Relaxed surfaces of RuFe6Pd (P4mm)

Miller indices refer to the conventional cell with roughly a = 2.9 Å, c = 12.1 Å. A slab's termination, or an adsorbate's site, needn't be the most stable one. Unless it was free, the lattice is the bulk crystal's, which may come from another functional.

A (001) slab (12 Fe, 2 Pd and 2 Ru atoms, net moment 0.2 μB), relaxed in RPBE with the first 8 atoms held:
16
Lattice="2.857 0 0 0 2.857 0 0 0 37.4362" pbc="T T F"
Pd 1.428 1.428 5.964
Fe 0 0 7.633
Fe 1.428 1.428 9.14
Fe 0 0 10.598
Fe 1.428 1.428 12.062
Fe 0 0 13.503
Fe 1.428 1.428 14.957
Ru 0 0 16.451
Pd 1.428 1.428 18.485
Fe 0 0 20.196
Fe 1.428 1.428 21.662
Fe 0 0 23.123
Fe 1.428 1.428 24.587
Fe 0 0 26.027
Fe 1.428 1.428 27.506
Ru 0 0 28.961

A (001) slab with N added as an adsorbate (60 Fe, 1 N, 10 Pd and 10 Ru atoms, net moment 2.1 μB), relaxed in RPBE with the first 40 atoms held:
81
Lattice="2.857 5.7139 0 -5.7139 2.857 0 0 0 37.4362" pbc="T T F"
Pd -1.428 1.428 5.964
Pd -4.285 4.285 5.964
Pd -1.428 4.285 5.964
Pd 1.428 4.285 5.964
Pd -1.428 7.142 5.964
Fe 0 0 7.633
Fe -2.857 2.857 7.633
Fe 0 2.857 7.633
Fe -2.857 5.714 7.633
Fe 0 5.714 7.633
Fe -1.428 1.428 9.14
Fe -4.285 4.285 9.14
Fe -1.428 4.285 9.14
Fe 1.428 4.285 9.14
Fe -1.428 7.142 9.14
Fe 0 0 10.598
Fe -2.857 2.857 10.598
Fe 0 2.857 10.598
Fe -2.857 5.714 10.598
Fe 0 5.714 10.598
Fe -1.428 1.428 12.062
Fe -4.285 4.285 12.062
Fe -1.428 4.285 12.062
Fe 1.428 4.285 12.062
Fe -1.428 7.142 12.062
Fe 0 0 13.503
Fe -2.857 2.857 13.503
Fe 0 2.857 13.503
Fe -2.857 5.714 13.503
Fe 0 5.714 13.503
Fe -1.428 1.428 14.957
Fe -4.285 4.285 14.957
Fe -1.428 4.285 14.957
Fe 1.428 4.285 14.957
Fe -1.428 7.142 14.957
Ru 0 0 16.451
Ru -2.857 2.857 16.451
Ru 0 2.857 16.451
Ru -2.857 5.714 16.451
Ru 0 5.714 16.451
Pd -1.428 1.428 18.488
Pd -4.286 4.286 18.489
Pd -1.429 4.285 18.489
Pd 1.429 4.286 18.489
Pd -1.428 7.142 18.489
Fe 0 0.001 20.201
Fe -2.857 2.856 20.201
Fe -0.001 2.857 20.201
Fe -2.857 5.714 20.199
Fe 0.001 5.714 20.201
Fe -1.428 1.428 21.671
Fe -4.285 4.285 21.669
Fe -1.428 4.286 21.669
Fe 1.428 4.285 21.669
Fe -1.429 7.142 21.669
Fe 0.001 0.001 23.13
Fe -2.858 2.856 23.13
Fe -0.001 2.858 23.13
Fe -2.857 5.714 23.126
Fe 0.001 5.713 23.13
Fe -1.428 1.428 24.595
Fe -4.287 4.289 24.59
Fe -1.432 4.284 24.59
Fe 1.432 4.287 24.59
Fe -1.427 7.139 24.59
Fe -5.704 2.854 26.04
Fe -2.867 2.859 26.04
Fe 0.003 2.867 26.04
Fe -2.857 5.714 26.033
Fe -0.003 5.704 26.04
Fe -1.428 1.428 27.476
Fe -4.294 4.3 27.516
Fe -1.443 4.277 27.516
Fe 1.443 4.294 27.516
Fe -1.42 7.128 27.516
Ru -2.857 5.714 28.974
Ru -5.656 2.835 29.057
Ru -2.915 2.879 29.057
Ru 0.022 2.915 29.057
Ru -0.022 5.656 29.057
N -1.428 1.428 29.38

A (001) slab with O added as an adsorbate (60 Fe, 1 O, 10 Pd and 10 Ru atoms, net moment 0.8 μB), relaxed in RPBE with the first 40 atoms held:
81
Lattice="2.857 5.7139 0 -5.7139 2.857 0 0 0 37.4362" pbc="T T F"
Pd -1.428 1.428 5.964
Pd -4.285 4.285 5.964
Pd -1.428 4.285 5.964
Pd 1.428 4.285 5.964
Pd -1.428 7.142 5.964
Fe 0 0 7.633
Fe -2.857 2.857 7.633
Fe 0 2.857 7.633
Fe -2.857 5.714 7.633
Fe 0 5.714 7.633
Fe -1.428 1.428 9.14
Fe -4.285 4.285 9.14
Fe -1.428 4.285 9.14
Fe 1.428 4.285 9.14
Fe -1.428 7.142 9.14
Fe 0 0 10.598
Fe -2.857 2.857 10.598
Fe 0 2.857 10.598
Fe -2.857 5.714 10.598
Fe 0 5.714 10.598
Fe -1.428 1.428 12.062
Fe -4.285 4.285 12.062
Fe -1.428 4.285 12.062
Fe 1.428 4.285 12.062
Fe -1.428 7.142 12.062
Fe 0 0 13.503
Fe -2.857 2.857 13.503
Fe 0 2.857 13.503
Fe -2.857 5.714 13.503
Fe 0 5.714 13.503
Fe -1.428 1.428 14.957
Fe -4.285 4.285 14.957
Fe -1.428 4.285 14.957
Fe 1.428 4.285 14.957
Fe -1.428 7.142 14.957
Ru 0 0 16.451
Ru -2.857 2.857 16.451
Ru 0 2.857 16.451
Ru -2.857 5.714 16.451
Ru 0 5.714 16.451
Pd -1.428 1.428 18.489
Pd -4.286 4.286 18.489
Pd -1.428 4.285 18.489
Pd 1.428 4.285 18.489
Pd -1.429 7.143 18.489
Fe 0 0 20.202
Fe -2.857 2.857 20.201
Fe 0 2.857 20.202
Fe -2.857 5.714 20.201
Fe -0.001 5.714 20.201
Fe -1.428 1.428 21.669
Fe -4.287 4.286 21.669
Fe -1.429 4.285 21.667
Fe 1.428 4.285 21.667
Fe -1.429 7.143 21.667
Fe -2.857 2.857 23.126
Fe -0.001 2.857 23.13
Fe -2.858 5.714 23.127
Fe 0 5.714 23.127
Fe 2.857 5.713 23.13
Fe -1.427 1.427 24.592
Fe -4.288 4.287 24.592
Fe -1.43 4.284 24.588
Fe 1.428 4.285 24.59
Fe -1.428 7.144 24.588
Fe -2.858 2.857 26.022
Fe -0.002 2.859 26.045
Fe -2.857 5.718 26.023
Fe -0.001 5.709 26.023
Fe -2.856 8.568 26.045
Fe -1.431 1.42 27.512
Fe -4.284 4.293 27.512
Fe -1.442 4.28 27.484
Fe 1.428 4.285 27.501
Fe -1.417 7.147 27.484
Ru -2.858 2.857 28.943
Ru -0.038 5.664 28.94
Ru -2.82 5.764 28.94
Ru -0.009 2.885 29.052
Ru -2.85 8.543 29.052
O 0 1.429 30.31

A (001) slab (60 Fe, 10 Pd and 10 Ru atoms, net moment 1.4 μB), relaxed in RPBE with the first 40 atoms held:
80
Lattice="2.857 5.7139 0 -5.7139 2.857 0 0 0 37.4362" pbc="T T F"
Pd -1.428 1.428 5.964
Pd -4.285 4.285 5.964
Pd -1.428 4.285 5.964
Pd 1.428 4.285 5.964
Pd -1.428 7.142 5.964
Fe 0 0 7.633
Fe -2.857 2.857 7.633
Fe 0 2.857 7.633
Fe -2.857 5.714 7.633
Fe 0 5.714 7.633
Fe -1.428 1.428 9.14
Fe -4.285 4.285 9.14
Fe -1.428 4.285 9.14
Fe 1.428 4.285 9.14
Fe -1.428 7.142 9.14
Fe 0 0 10.598
Fe -2.857 2.857 10.598
Fe 0 2.857 10.598
Fe -2.857 5.714 10.598
Fe 0 5.714 10.598
Fe -1.428 1.428 12.062
Fe -4.285 4.285 12.062
Fe -1.428 4.285 12.062
Fe 1.428 4.285 12.062
Fe -1.428 7.142 12.062
Fe 0 0 13.503
Fe -2.857 2.857 13.503
Fe 0 2.857 13.503
Fe -2.857 5.714 13.503
Fe 0 5.714 13.503
Fe -1.428 1.428 14.957
Fe -4.285 4.285 14.957
Fe -1.428 4.285 14.957
Fe 1.428 4.285 14.957
Fe -1.428 7.142 14.957
Ru 0 0 16.451
Ru -2.857 2.857 16.451
Ru 0 2.857 16.451
Ru -2.857 5.714 16.451
Ru 0 5.714 16.451
Pd -1.428 1.428 18.49
Pd -4.286 4.285 18.49
Pd -1.428 4.285 18.49
Pd 1.428 4.285 18.49
Pd -1.429 7.142 18.49
Fe 0 0 20.2
Fe -2.857 2.857 20.2
Fe 0 2.857 20.2
Fe -2.857 5.714 20.2
Fe 0 5.714 20.2
Fe -1.429 1.428 21.666
Fe -4.286 4.285 21.666
Fe -1.429 4.285 21.666
Fe 1.428 4.285 21.666
Fe -1.429 7.142 21.666
Fe 0 0 23.123
Fe -2.857 2.857 23.124
Fe 0 2.857 23.123
Fe -2.857 5.714 23.124
Fe 0 5.714 23.124
Fe -1.429 1.428 24.587
Fe -4.286 4.285 24.587
Fe -1.429 4.285 24.587
Fe 1.428 4.285 24.587
Fe -1.429 7.142 24.586
Fe -0.001 0 26.026
Fe -2.858 2.857 26.025
Fe -0.001 2.857 26.026
Fe -2.857 5.714 26.025
Fe -0.001 5.714 26.025
Fe -1.428 1.429 27.505
Fe -4.287 4.284 27.505
Fe -1.428 4.285 27.505
Fe 1.428 4.285 27.504
Fe -1.43 7.143 27.504
Ru -2.858 2.857 28.962
Ru 0.001 2.856 28.963
Ru -2.859 5.713 28.961
Ru 0.001 5.715 28.961
Ru 2.854 5.714 28.963
